Relaxed crystal structures

WMo3N6 (P6322), relaxed in r2SCAN:
{"group": "P6_322", "cell": {"a": 4.96, "c": 10.058}, "sites": [["W", "2c", "1/3", "2/3", 0.25], ["Mo", "6g", 0.3293, 0, 0], ["N", "12i", 0.3355, 0.3443, 0.1266]]}

WMo3N6 (P-62m), relaxed in r2SCAN:
{"group": "P-62m", "cell": {"a": 4.943, "c": 5.2}, "sites": [["W", "1a", 0, 0, 0], ["Mo", "3g", 0.6596, 0, 0.5], ["N", "6i", 0.3115, 0, 0.2561]]}

WMo3N6 (Cmcm), relaxed in r2SCAN:
{"group": "Cmcm", "cell": {"a": 8.627, "b": 4.971, "c": 9.999}, "sites": [["Mo", "4a", 0, 0, 0], ["W", "4c", 0, 0.3445, 0.25], ["Mo", "8g", 0.1709, 0.8312, 0.25], ["N", "8f", 0, 0.3252, 0.6237], ["N", "16h", 0.1609, 0.835, 0.6235]]}

WMo3N6 (C2/m), relaxed in r2SCAN:
{"group": "C2/m", "cell": {"a": 5.04, "b": 8.879, "c": 5.049, "beta": 107.28}, "sites": [["W", "2b", 0, 0.5, 0], ["Mo", "2c", 0, 0, 0.5], ["Mo", "4h", 0, 0.6922, 0.5], ["N", "4i", 0.2702, 0, 0.276], ["N", "8j", 0.2527, 0.3389, 0.2316]]}

WMo3N6 (P21/m), relaxed in r2SCAN:
{"group": "P2_1/m", "cell": {"a": 7.919, "b": 2.872, "c": 8.32, "beta": 89.87}, "sites": [["W", "2e", 0.9704, 0.25, 0.3153], ["Mo", "2e", 0.4709, 0.25, 0.1852], ["Mo", "2e", 0.3012, 0.25, 0.5228], ["Mo", "2e", 0.7988, 0.25, 0.9768], ["N", "2e", 0.047, 0.25, 0.871], ["N", "2e", 0.5475, 0.25, 0.6272], ["N", "2e", 0.8826, 0.25, 0.5495], ["N", "2e", 0.3811, 0.25, 0.9521], ["N", "2e", 0.2107, 0.25, 0.1952], ["N", "2e", 0.7121, 0.25, 0.3044]]}

WMo3N6 (Cm), relaxed in r2SCAN:
{"group": "Cm", "cell": {"a": 4.982, "b": 8.57, "c": 5.334, "beta": 108.36}, "sites": [["W", "2a", 0.008, 0, 0.024], ["Mo", "2a", 0.8232, 0, 0.4869], ["Mo", "4b", 0.8378, 0.3316, 0.5106], ["N", "2a", 0.4057, 0, 0.2526], ["N", "4b", 0.9227, 0.1656, 0.2497], ["N", "2a", 0.5976, 0, 0.7543], ["N", "4b", 0.0769, 0.158, 0.7519]]}

WMo3N6 (P6322), relaxed in r2SCAN:
{"group": "P6_322", "cell": {"a": 4.963, "c": 10.279}, "sites": [["W", "2c", "1/3", "2/3", 0.25], ["Mo", "2a", 0, 0, 0], ["Mo", "4f", "1/3", "2/3", 0.9859], ["N", "12i", 0.3239, 0.9761, 0.1234]]}

WMo3N6 (P-31m), relaxed in r2SCAN:
{"group": "P-31m", "cell": {"a": 5.022, "c": 10.289}, "sites": [["W", "2c", "1/3", "2/3", 0], ["Mo", "6k", 0.3237, 0, 0.2584], ["N", "6k", 0.6624, 0, 0.124], ["N", "6k", 0.6644, 0, 0.3656]]}

WMo3N6 (R3), relaxed in r2SCAN:
{"group": "R3", "cell": {"a": 5.097, "c": 14.48}, "sites": [["W", "3a", 0, 0, 0.345], ["Mo", "3a", 0, 0, 0.1516], ["Mo", "3a", 0, 0, 0.6476], ["Mo", "3a", 0, 0, 0.8412], ["N", "9b", 0.3269, -0.002, 0.2471], ["N", "9b", 0.6713, 0.0062, 0.7457]]}

WMo3N6 (C2/m), relaxed in r2SCAN:
{"group": "C2/m", "cell": {"a": 4.971, "b": 8.584, "c": 20.453, "beta": 99.47}, "sites": [["W", "2a", 0, 0, 0], ["W", "2c", 0, 0, 0.5], ["W", "4i", 0.8315, 0, 0.2531], ["Mo", "4i", 0.7403, 0, 0.1205], ["Mo", "8j", 0.2504, 0.1686, 0.1266], ["Mo", "4i", 0.5741, 0, 0.3754], ["Mo", "8j", 0.0864, 0.1706, 0.3755], ["N", "4i", 0.3586, 0, 0.0621], ["N", "8j", 0.881, 0.1637, 0.0614], ["N", "4i", 0.4705, 0, 0.1879], ["N", "8j", 0.9494, 0.1578, 0.1874], ["N", "4i", 0.1985, 0, 0.3126], ["N", "8j", 0.7102, 0.1631, 0.3125], ["N", "4i", 0.2811, 0, 0.4387], ["N", "8j", 0.7971, 0.1614, 0.4386]]}

Ti3WN6 (C2/m), relaxed in r2SCAN:
{"group": "C2/m", "cell": {"a": 5.205, "b": 8.937, "c": 5.039, "beta": 110.12}, "sites": [["W", "2b", 0, 0.5, 0], ["Ti", "2c", 0, 0, 0.5], ["Ti", "4h", 0, 0.672, 0.5], ["N", "4i", 0.2795, 0, 0.2565], ["N", "8j", 0.2446, 0.345, 0.2684]]}

Ti3WN6 (P63/mcm), relaxed in r2SCAN:
{"group": "P6_3/mcm", "cell": {"a": 5.118, "c": 9.626}, "sites": [["W", "2b", 0, 0, 0], ["Ti", "6g", 0.3418, 0, 0.25], ["N", "12k", 0.3131, 0, 0.628]]}
